Relaxed structures: Pm-3m YAg(111) on Fm-3m Ni(111)

1 cell of YAg(111) on 4 of Ni(111), with [01-1] along [10-1]; the film is strained by −3.9% and −3.9% in the plane and +3.8% along its normal. The learned potential PET-MAD placed the film on the substrate, for up to three pairs of terminations. DFT then relaxed up to 6 Å on each side of the interface, with the rest of the substrate held and the rest of the film rigid, and the same atoms of each slab alone.

The interface (6 Ag, 24 Ni and 6 Y atoms), relaxed in r2SCAN+rVV10:
36
Lattice="4.9059 0 0 -2.4529 4.2486 0 0 0 38.4" pbc="T T F"
Ni 1.226 0.708 7.418
Ni 3.679 0.708 7.418
Ni 0 2.832 7.418
Ni 2.453 2.832 7.418
Ni 0 1.416 9.421
Ni 2.453 1.416 9.421
Ni -1.227 3.541 9.421
Ni 1.226 3.541 9.421
Ni 0 0 11.424
Ni 2.453 0 11.424
Ni -1.227 2.124 11.424
Ni 1.226 2.124 11.424
Ni 1.224 0.709 13.425
Ni 3.679 0.709 13.425
Ni -0.002 2.834 13.44
Ni 2.452 2.834 13.425
Ni -0.003 1.404 15.432
Ni 2.45 1.418 15.408
Ni -1.239 3.548 15.431
Ni 1.237 3.55 15.431
Ni 2.447 0.015 17.383
Ni 1.23 2.123 17.385
Ni 3.664 2.123 17.383
Ni 4.898 0.005 17.541
Ag -0.004 2.835 19.521
Y 2.45 1.418 19.85
Ag -2.453 4.248 21.265
Y 0.005 2.828 22.445
Ag 2.447 1.418 23.528
Y 4.902 0 24.552
Ag -0.004 2.832 25.633
Y 2.449 1.418 26.716
Ag 4.897 0 27.922
Y -0.007 2.828 28.893
Ag 2.444 1.409 29.846
Y 2.443 4.241 30.996

The strained slab of Pm-3m YAg(111) alone (6 Ag and 6 Y atoms), relaxed in r2SCAN+rVV10:
12
Lattice="4.9059 0 0 -2.4529 4.2486 0 0 0 25.6" pbc="T T F"
Ag -0.008 2.828 7.091
Y 2.447 1.41 7.731
Ag 2.449 4.242 8.886
Y -0.001 2.824 9.976
Ag 2.452 1.408 10.952
Y 2.454 4.239 12.113
Ag 0.001 2.822 13.195
Y 2.455 1.409 14.278
Ag 2.449 4.239 15.483
Y -0.002 2.819 16.455
Ag 2.449 1.399 17.408
Y 2.448 4.231 18.558

The interface (6 Ag, 24 Ni and 6 Y atoms), relaxed in r2SCAN+rVV10:
36
Lattice="4.9059 0 0 -2.4529 4.2486 0 0 0 38.4" pbc="T T F"
Ni 1.226 0.708 7.533
Ni 3.679 0.708 7.533
Ni 0 2.832 7.533
Ni 2.453 2.832 7.533
Ni 0 1.416 9.536
Ni 2.453 1.416 9.536
Ni -1.227 3.541 9.536
Ni 1.226 3.541 9.536
Ni 0 0 11.539
Ni 2.453 0 11.539
Ni -1.227 2.124 11.539
Ni 1.226 2.124 11.539
Ni 1.22 0.711 13.537
Ni 3.676 0.71 13.536
Ni 2.447 2.836 13.537
Ni -0.005 2.835 13.554
Ni -0.009 1.395 15.543
Ni 2.447 1.419 15.519
Ni -1.259 3.558 15.546
Ni 1.24 3.557 15.544
Ni -1.211 2.143 17.471
Ni 1.192 2.143 17.472
Ni -0.01 4.223 17.471
Ni 4.897 0.003 18.24
Y 2.444 1.418 19.632
Ag -0.008 2.834 19.794
Y 4.9 0 21.434
Ag 2.459 1.408 22.768
Y 0.005 2.825 23.532
Ag 4.899 0 24.683
Y 2.446 1.416 25.764
Ag -0.008 2.834 26.892
Y 4.897 0.001 27.906
Ag 2.443 1.415 28.938
Y -0.008 2.833 30.098
Ag 4.9 0.005 30.834

The strained slab of Pm-3m YAg(111) alone (6 Ag and 6 Y atoms), relaxed in r2SCAN+rVV10:
12
Lattice="4.9059 0 0 -2.4529 4.2486 0 0 0 25.6" pbc="T T F"
Y 2.44 1.415 7.038
Ag -0.011 2.83 8.139
Y 4.882 0.006 9.182
Ag 2.434 1.419 10.183
Y -0.016 2.833 11.345
Ag 2.444 4.245 12.406
Y 2.444 1.412 13.488
Ag -0.01 2.83 14.616
Y 2.442 4.246 15.629
Ag 2.441 1.411 16.661
Y -0.01 2.83 17.822
Ag 4.898 0.001 18.557
